Relaxed point defects in MgCd4O5 (R-3m)

Each is one defect in a periodic cell, named by the atoms that it adds and removes. Nearby atoms may have rearranged, and its site needn't be the most stable one. Unless it was free, the lattice is the bulk crystal's, which may come from another functional.

One O vacancy (Cd76Mg19O94, charge +2), relaxed in r2SCAN+rVV10:
189
Lattice="-12.9396 -5.603 0 -11.3221 8.4045 0 -6.4698 1.8677 -13.4298" pbc="T T T"
Mg -21.028 4.67 -13.425
Mg -17.795 4.667 -13.427
Mg -19.407 7.468 -13.427
O -17.793 -2.803 -12.32
O -22.655 -0.006 -12.308
O -19.419 -0.006 -12.319
O -16.181 0 -12.32
O -12.943 0.013 -12.308
O -27.493 2.805 -12.323
O -24.258 2.807 -12.323
O -21.031 2.801 -12.322
O -17.799 2.802 -12.325
O -14.564 2.805 -12.309
O -11.325 2.801 -12.307
O -8.089 2.794 -12.325
O -25.879 5.611 -12.318
O -22.644 5.608 -12.322
O -19.408 5.601 -12.326
O -16.17 5.598 -12.314
O -12.94 5.606 -12.307
O -21.025 8.401 -12.326
O -17.789 8.397 -12.325
Cd -19.411 -1.874 -10.891
Cd -16.18 -1.866 -10.89
Cd -24.258 0.943 -10.9
Cd -21.028 0.935 -10.89
Cd -17.805 0.928 -10.896
Cd -14.565 0.929 -10.899
Cd -11.318 0.927 -10.9
Cd -8.078 0.927 -10.897
Cd -25.878 3.748 -10.896
Cd -22.643 3.739 -10.89
Cd -19.414 3.735 -10.891
Cd -16.185 3.734 -10.901
Cd -12.941 3.736 -10.905
Cd -9.698 3.733 -10.901
Cd -24.262 6.537 -10.89
Cd -21.027 6.535 -10.891
Cd -17.794 6.536 -10.891
Cd -14.56 6.545 -10.901
Cd -16.171 9.34 -10.892
O -21.043 -0.945 -9.495
O -17.8 -0.936 -9.494
O -14.559 -0.915 -9.493
O -11.32 -0.917 -9.493
O -22.659 1.862 -9.493
O -19.418 1.866 -9.496
O -16.185 1.865 -9.508
O -9.698 1.861 -9.509
O -6.466 1.862 -9.496
O -27.495 4.675 -9.495
O -24.259 4.678 -9.495
O -21.026 4.67 -9.492
O -17.78 4.66 -9.495
O -19.404 7.464 -9.497
O -16.159 7.462 -9.496
O -12.939 7.481 -9.509
O -12.94 1.909 -9.444
O -14.523 4.65 -9.445
O -11.357 4.649 -9.443
Cd -14.6 2.778 -8.158
Cd -11.281 2.777 -8.158
Cd -12.94 5.652 -8.159
Cd -17.792 -2.802 -8.105
Cd -14.557 -2.8 -8.109
Cd -22.634 0.007 -8.109
Cd -19.412 0 -8.109
Cd -16.18 -0.004 -8.111
Cd -12.94 -0.012 -8.109
Cd -9.701 -0.005 -8.111
Cd -24.26 2.808 -8.111
Cd -21.025 2.802 -8.106
Cd -17.799 2.801 -8.111
Cd -8.082 2.799 -8.112
Cd -22.645 5.601 -8.105
Cd -19.411 5.606 -8.106
Cd -16.186 5.609 -8.109
Cd -17.791 8.404 -8.109
Cd -14.559 8.411 -8.113
O -19.43 -1.87 -6.716
O -12.94 -1.853 -6.705
O -16.166 -1.849 -6.715
O -9.717 -1.85 -6.715
O -21.038 0.926 -6.706
O -17.781 0.943 -6.725
O -8.101 0.94 -6.725
O -4.84 0.917 -6.715
O -14.508 1.022 -6.715
O -11.374 1.022 -6.715
O -25.878 3.721 -6.725
O -22.653 3.717 -6.715
O -19.388 3.739 -6.715
O -16.073 3.736 -6.715
O -9.805 3.735 -6.715
O -11.373 6.448 -6.715
O -17.779 6.531 -6.705
O -14.507 6.45 -6.716
Cd -16.173 -3.733 -5.324
Cd -12.941 -3.737 -5.321
Cd -17.794 -0.934 -5.325
Cd -14.559 -0.939 -5.319
Cd -11.321 -0.94 -5.318
Cd -8.088 -0.931 -5.321
Cd -12.94 1.82 -5.272
Cd -22.639 1.872 -5.319
Cd -19.407 1.868 -5.322
Cd -16.185 1.862 -5.321
Cd -9.695 1.862 -5.321
Cd -6.469 1.866 -5.325
Cd -21.027 4.67 -5.325
Cd -17.798 4.672 -5.317
Cd -14.6 4.694 -5.272
Cd -11.28 4.694 -5.272
Cd -8.081 4.67 -5.319
Cd -16.178 7.476 -5.319
Cd -12.94 7.483 -5.322
O -14.522 2.822 -3.987
O -11.357 2.822 -3.985
O -12.94 5.563 -3.986
O -17.793 -2.801 -3.938
O -14.56 -2.809 -3.935
O -11.324 -2.807 -3.935
O -19.401 0.002 -3.935
O -16.16 0.007 -3.937
O -12.94 -0.009 -3.921
O -9.721 0.009 -3.935
O -6.476 0.007 -3.933
O -3.237 -0.016 -3.937
O -24.261 2.783 -3.937
O -21.019 2.804 -3.936
O -17.776 2.813 -3.936
O -8.1 2.811 -3.935
O -19.414 5.61 -3.934
O -16.182 5.61 -3.921
O -9.695 5.607 -3.922
Cd -14.558 -4.668 -2.541
Cd -16.175 -1.87 -2.54
Cd -12.941 -1.879 -2.534
Cd -9.709 -1.868 -2.538
Cd -6.48 -1.86 -2.533
Cd -21.014 0.94 -2.534
Cd -17.792 0.933 -2.54
Cd -14.561 0.926 -2.53
Cd -11.32 0.927 -2.529
Cd -8.087 0.935 -2.539
Cd -4.854 0.937 -2.54
Cd -22.64 3.734 -2.541
Cd -19.409 3.742 -2.539
Cd -16.182 3.739 -2.53
Cd -12.939 3.735 -2.525
Cd -9.695 3.737 -2.53
Cd -6.466 3.737 -2.539
Cd -14.562 6.545 -2.53
Cd -11.315 6.543 -2.531
O -12.94 -3.743 -1.112
O -9.704 -3.733 -1.11
O -17.788 -0.933 -1.108
O -14.561 -0.938 -1.107
O -11.326 -0.936 -1.108
O -8.091 -0.926 -1.105
O -4.854 -0.929 -1.104
O -22.639 1.868 -1.11
O -19.4 1.875 -1.111
O -16.165 1.875 -1.122
O -12.94 1.866 -1.123
O -9.71 1.874 -1.116
O -6.472 1.871 -1.104
O -3.236 1.864 -1.108
O -17.791 4.678 -1.105
O -14.555 4.671 -1.123
O -11.316 4.667 -1.121
O -8.081 4.67 -1.105
O -12.936 7.459 -1.122
Mg -14.558 -2.807 -0.001
Mg -11.325 -2.806 0
Mg -8.093 -2.8 0
Mg -19.405 0.008 -0.002
Mg -16.175 0 0
Mg -12.945 -0.007 0.001
Mg -9.712 -0.004 0
Mg -6.473 0.003 -0.003
Mg -3.233 -0.002 -0.001
Mg -24.257 2.801 -0.001
Mg -21.024 2.807 0
Mg -17.792 2.808 0.001
Mg -8.085 2.804 -0.003
Mg -4.852 2.802 -0.005
Mg -16.177 5.606 0.001
Mg -9.698 5.608 0

One Cd vacancy (Cd75Mg19O95, charge -2), relaxed in r2SCAN+rVV10:
189
Lattice="-12.9396 -5.603 0 -11.3221 8.4045 0 -6.4698 1.8677 -13.4298" pbc="T T T"
Mg -21.041 -0.943 -13.415
Mg -17.791 -0.932 -13.416
Mg -14.557 -0.917 -13.415
Mg -25.881 1.87 -13.421
Mg -22.659 1.861 -13.416
Mg -19.411 1.869 -13.417
Mg -16.176 1.867 -13.422
Mg -9.702 1.866 -13.421
Mg -6.472 1.867 -13.417
Mg -27.497 4.667 -13.417
Mg -24.26 4.671 -13.416
Mg -21.026 4.669 -13.419
Mg -17.778 4.66 -13.416
Mg -22.642 7.488 -13.416
Mg -19.408 7.468 -13.416
Mg -16.16 7.462 -13.416
Mg -12.939 1.936 -13.342
Mg -14.499 4.635 -13.343
Mg -11.381 4.635 -13.341
O -14.642 2.752 -12.389
O -11.237 2.752 -12.389
O -12.94 5.701 -12.389
O -17.793 -2.802 -12.318
O -22.646 0 -12.328
O -19.413 0.004 -12.319
O -16.179 -0.01 -12.319
O -12.939 0 -12.327
O -27.504 2.809 -12.318
O -24.256 2.808 -12.319
O -21.028 2.799 -12.32
O -17.802 2.802 -12.318
O -8.077 2.804 -12.318
O -25.876 5.603 -12.32
O -22.647 5.603 -12.32
O -19.409 5.604 -12.319
O -16.174 5.602 -12.326
O -21.024 8.396 -12.317
O -17.794 8.401 -12.319
Cd -19.424 -1.869 -10.889
Cd -16.169 -1.855 -10.89
Cd -24.321 0.833 -10.881
Cd -21.048 0.922 -10.884
Cd -17.78 0.941 -10.894
Cd -8.1 0.94 -10.894
Cd -14.5 1.036 -10.881
Cd -11.379 1.036 -10.881
Cd -25.879 3.721 -10.894
Cd -22.656 3.726 -10.892
Cd -19.396 3.729 -10.892
Cd -16.059 3.734 -10.882
Cd -9.822 3.733 -10.881
Cd -14.498 6.436 -10.881
Cd -17.772 6.525 -10.885
Cd -24.262 6.56 -10.884
Cd -21.028 6.551 -10.892
Cd -16.166 9.327 -10.89
O -21.019 -0.946 -9.513
O -17.793 -0.934 -9.495
O -14.571 -0.935 -9.512
O -11.304 -0.937 -9.513
O -22.65 1.884 -9.512
O -19.414 1.858 -9.496
O -16.187 1.861 -9.49
O -9.692 1.86 -9.489
O -6.47 1.867 -9.496
O -27.495 4.67 -9.496
O -24.267 4.677 -9.495
O -21.027 4.668 -9.505
O -17.804 4.656 -9.512
O -19.4 7.471 -9.496
O -16.168 7.483 -9.512
O -12.939 7.485 -9.489
O -12.939 1.761 -9.39
O -14.652 4.723 -9.39
O -11.23 4.723 -9.39
Cd -14.521 2.822 -8.151
Cd -12.941 5.561 -8.151
Cd -17.792 -2.802 -8.11
Cd -14.561 -2.799 -8.113
Cd -22.619 0.014 -8.08
Cd -19.41 -0.006 -8.113
Cd -16.16 0.008 -8.109
Cd -12.937 -0.029 -8.081
Cd -9.715 0.006 -8.11
Cd -24.262 2.788 -8.11
Cd -21.028 2.801 -8.117
Cd -17.781 2.807 -8.111
Cd -11.357 2.822 -8.149
Cd -8.101 2.809 -8.109
Cd -22.642 5.604 -8.117
Cd -19.409 5.602 -8.116
Cd -16.201 5.617 -8.08
Cd -17.787 8.408 -8.114
Cd -14.557 8.388 -8.109
O -19.41 -1.87 -6.711
O -16.176 -1.867 -6.71
O -12.936 -1.875 -6.704
O -21.021 0.939 -6.704
O -17.799 0.929 -6.714
O -14.57 0.935 -6.689
O -11.304 0.935 -6.689
O -8.078 0.928 -6.715
O -4.85 0.935 -6.711
O -25.878 3.745 -6.714
O -22.643 3.738 -6.713
O -19.412 3.734 -6.715
O -16.183 3.718 -6.69
O -12.94 3.736 -6.682
O -9.697 3.721 -6.688
O -21.025 6.534 -6.714
O -17.799 6.541 -6.704
O -14.55 6.549 -6.689
O -11.332 6.551 -6.69
Cd -16.174 -3.735 -5.319
Cd -12.941 -3.74 -5.322
Cd -17.793 -0.934 -5.32
Cd -14.558 -0.931 -5.316
Cd -11.318 -0.931 -5.318
Cd -8.089 -0.93 -5.318
Cd -22.647 1.868 -5.318
Cd -19.405 1.868 -5.322
Cd -16.172 1.868 -5.321
Cd -12.937 1.867 -5.326
Cd -9.703 1.868 -5.318
Cd -6.471 1.866 -5.32
Cd -21.025 4.67 -5.325
Cd -17.791 4.665 -5.318
Cd -14.559 4.669 -5.327
Cd -11.321 4.671 -5.327
Cd -8.088 4.663 -5.313
Cd -16.172 7.473 -5.313
Cd -12.941 7.469 -5.322
O -17.797 -2.804 -3.926
O -14.553 -2.796 -3.931
O -11.321 -2.802 -3.928
O -19.411 -0.001 -3.933
O -16.176 -0.002 -3.925
O -12.938 -0.001 -3.921
O -9.7 -0.003 -3.925
O -6.468 0.004 -3.924
O -3.233 0.007 -3.926
O -24.261 2.806 -3.92
O -21.027 2.803 -3.929
O -17.796 2.798 -3.919
O -14.556 2.801 -3.916
O -11.323 2.806 -3.922
O -8.077 2.794 -3.917
O -19.408 5.598 -3.933
O -16.178 5.6 -3.927
O -12.94 5.602 -3.917
O -9.707 5.605 -3.927
Cd -14.555 -4.669 -2.537
Cd -16.179 -1.871 -2.527
Cd -12.942 -1.869 -2.533
Cd -9.705 -1.869 -2.538
Cd -6.469 -1.862 -2.528
Cd -21.027 0.935 -2.54
Cd -17.792 0.935 -2.537
Cd -14.56 0.932 -2.534
Cd -11.323 0.935 -2.538
Cd -8.09 0.931 -2.517
Cd -4.85 0.932 -2.518
Cd -22.643 3.735 -2.536
Cd -19.409 3.74 -2.532
Cd -16.172 3.741 -2.533
Cd -12.934 3.733 -2.534
Cd -9.7 3.732 -2.528
Cd -6.469 3.738 -2.518
Cd -14.554 6.535 -2.539
Cd -11.319 6.533 -2.533
O -12.931 -3.734 -1.106
O -9.708 -3.742 -1.108
O -8.092 -0.956 -1.132
O -4.843 -0.955 -1.132
O -17.777 -0.918 -1.13
O -14.551 -0.931 -1.103
O -11.325 -0.938 -1.107
O -22.647 1.874 -1.107
O -19.41 1.873 -1.107
O -16.172 1.873 -1.105
O -12.944 1.867 -1.104
O -9.725 1.872 -1.129
O -6.468 1.867 -1.096
O -3.212 1.873 -1.131
O -17.791 4.663 -1.103
O -14.553 4.665 -1.104
O -11.325 4.672 -1.1
O -8.102 4.686 -1.132
O -12.933 7.469 -1.106

One Mg vacancy (Cd76Mg18O95, charge -2), relaxed in r2SCAN+rVV10:
189
Lattice="-12.9396 -5.603 0 -11.3221 8.4045 0 -6.4698 1.8677 -13.4298" pbc="T T T"
Mg -14.559 -0.935 -13.424
Mg -22.648 1.868 -13.427
Mg -24.26 4.671 -13.427
Mg -21.027 4.666 -13.428
Mg -17.791 4.67 -13.424
Mg -11.321 4.668 -13.424
O -22.671 0.043 -12.325
O -19.411 0.021 -12.317
O -16.15 0.046 -12.324
O -12.942 -0.004 -12.313
O -27.479 2.791 -12.317
O -24.262 2.806 -12.313
O -21.032 2.8 -12.313
O -17.795 2.805 -12.313
O -14.557 2.802 -12.326
O -11.376 2.801 -12.324
O -25.829 5.603 -12.325
O -22.642 5.6 -12.313
O -19.435 5.559 -12.325
O -16.147 5.558 -12.324
O -12.936 5.604 -12.313
O -21.045 8.394 -12.318
O -17.614 -2.698 -12.247
O -8.267 2.904 -12.247
O -17.792 8.2 -12.248
Cd -19.41 -1.931 -11.011
Cd -8.031 0.967 -11.013
Cd -16.228 9.371 -11.01
Cd -16.13 -1.842 -10.857
Cd -24.267 0.945 -10.89
Cd -21.03 0.914 -10.892
Cd -17.793 0.915 -10.894
Cd -14.55 0.939 -10.892
Cd -11.307 0.943 -10.894
Cd -25.896 3.746 -10.891
Cd -22.645 3.735 -10.887
Cd -19.417 3.727 -10.89
Cd -16.171 3.726 -10.892
Cd -12.95 3.74 -10.891
Cd -9.75 3.762 -10.858
Cd -24.252 6.534 -10.889
Cd -21.01 6.546 -10.893
Cd -17.79 6.486 -10.86
Cd -14.573 6.547 -10.892
O -21.015 -0.925 -9.491
O -17.808 -0.924 -9.491
O -14.546 -0.929 -9.479
O -11.33 -0.94 -9.497
O -9.705 1.849 -9.493
O -22.641 1.869 -9.491
O -19.41 1.877 -9.498
O -16.173 1.867 -9.495
O -12.941 1.866 -9.495
O -6.47 1.87 -9.529
O -27.496 4.653 -9.49
O -24.263 4.665 -9.491
O -21.031 4.672 -9.491
O -17.789 4.657 -9.482
O -14.556 4.669 -9.493
O -11.335 4.677 -9.48
O -19.421 7.481 -9.494
O -16.158 7.48 -9.491
O -12.933 7.466 -9.498
Cd -17.798 -2.804 -8.141
Cd -14.561 -2.815 -8.098
Cd -22.638 0.003 -8.098
Cd -19.413 -0.008 -8.12
Cd -16.184 -0.002 -8.106
Cd -12.934 -0.002 -8.101
Cd -9.697 0.003 -8.122
Cd -24.264 2.798 -8.097
Cd -21.03 2.803 -8.1
Cd -17.794 2.796 -8.104
Cd -14.557 2.801 -8.107
Cd -11.317 2.794 -8.106
Cd -8.084 2.798 -8.141
Cd -22.648 5.6 -8.099
Cd -19.413 5.613 -8.106
Cd -16.168 5.613 -8.104
Cd -12.94 5.611 -8.095
Cd -17.789 8.413 -8.142
Cd -14.561 8.41 -8.114
O -19.414 -1.872 -6.723
O -16.181 -1.871 -6.722
O -12.944 -1.874 -6.71
O -9.705 -1.868 -6.715
O -21.025 0.939 -6.709
O -17.796 0.938 -6.71
O -14.56 0.932 -6.715
O -11.323 0.925 -6.711
O -8.081 0.937 -6.723
O -4.859 0.944 -6.725
O -25.873 3.725 -6.705
O -22.651 3.732 -6.708
O -19.409 3.744 -6.719
O -16.172 3.738 -6.716
O -12.936 3.731 -6.72
O -9.706 3.73 -6.722
O -17.788 6.544 -6.72
O -14.55 6.54 -6.708
O -11.318 6.541 -6.707
Cd -16.171 -3.741 -5.316
Cd -12.943 -3.744 -5.289
Cd -17.792 -0.942 -5.335
Cd -14.564 -0.944 -5.326
Cd -11.319 -0.944 -5.324
Cd -8.084 -0.931 -5.331
Cd -22.648 1.871 -5.289
Cd -19.415 1.875 -5.324
Cd -16.175 1.868 -5.324
Cd -12.938 1.873 -5.326
Cd -9.702 1.866 -5.33
Cd -6.468 1.871 -5.333
Cd -21.035 4.667 -5.308
Cd -17.797 4.671 -5.33
Cd -14.548 4.671 -5.324
Cd -11.319 4.677 -5.31
Cd -8.094 4.666 -5.332
Cd -16.17 7.484 -5.333
Cd -12.934 7.473 -5.289
O -16.186 5.598 -3.951
O -17.799 -2.797 -3.932
O -14.574 -2.811 -3.94
O -11.311 -2.812 -3.936
O -19.397 -0.008 -3.95
O -16.176 0 -3.937
O -12.943 0.012 -3.948
O -9.701 -0.003 -3.939
O -6.469 0.004 -3.939
O -3.236 0.017 -3.94
O -24.262 2.799 -3.901
O -21.027 2.82 -3.937
O -17.791 2.803 -3.936
O -14.559 2.802 -3.936
O -11.322 2.792 -3.932
O -8.091 2.8 -3.939
O -19.402 5.608 -3.933
O -12.923 5.593 -3.939
O -9.716 5.594 -3.94
Cd -12.942 -1.817 -2.571
Cd -20.981 0.907 -2.573
Cd -14.602 6.511 -2.574
Cd -16.159 -1.878 -2.538
Cd -9.722 -1.876 -2.537
Cd -6.48 -1.865 -2.541
Cd -17.782 0.929 -2.539
Cd -14.56 0.943 -2.539
Cd -11.315 0.942 -2.54
Cd -8.087 0.934 -2.543
Cd -4.836 0.923 -2.539
Cd -19.425 3.726 -2.536
Cd -16.182 3.73 -2.538
Cd -6.465 3.724 -2.54
Cd -12.939 3.754 -2.537
Cd -9.702 3.755 -2.538
Cd -14.504 -4.702 -2.42
Cd -22.701 3.702 -2.417
Cd -11.322 6.6 -2.419
O -12.94 -3.531 -1.182
O -22.465 1.765 -1.183
O -13.117 7.367 -1.184
O -9.687 -3.725 -1.112
O -17.795 -0.935 -1.117
O -14.585 -0.889 -1.106
O -11.297 -0.89 -1.105
O -8.09 -0.931 -1.117
O -4.902 -0.934 -1.105
O -19.356 1.868 -1.107
O -16.174 1.867 -1.104
O -12.937 1.864 -1.118
O -9.7 1.869 -1.117
O -6.47 1.863 -1.118
O -3.252 1.878 -1.113
O -14.581 4.623 -1.107
O -11.321 4.648 -1.113
O -8.061 4.626 -1.105
O -17.79 4.673 -1.117
Mg -14.547 -2.821 0
Mg -11.333 -2.82 0
Mg -19.41 0.001 -0.006
Mg -12.941 -0.001 -0.006
Mg -9.705 0.003 -0.002
Mg -6.472 -0.002 -0.003
Mg -3.214 0 -0.001
Mg -21.049 2.801 0.001
Mg -8.084 2.801 -0.003
Mg -16.173 5.604 -0.007
Mg -12.929 5.622 -0.001
Mg -9.715 5.623 0
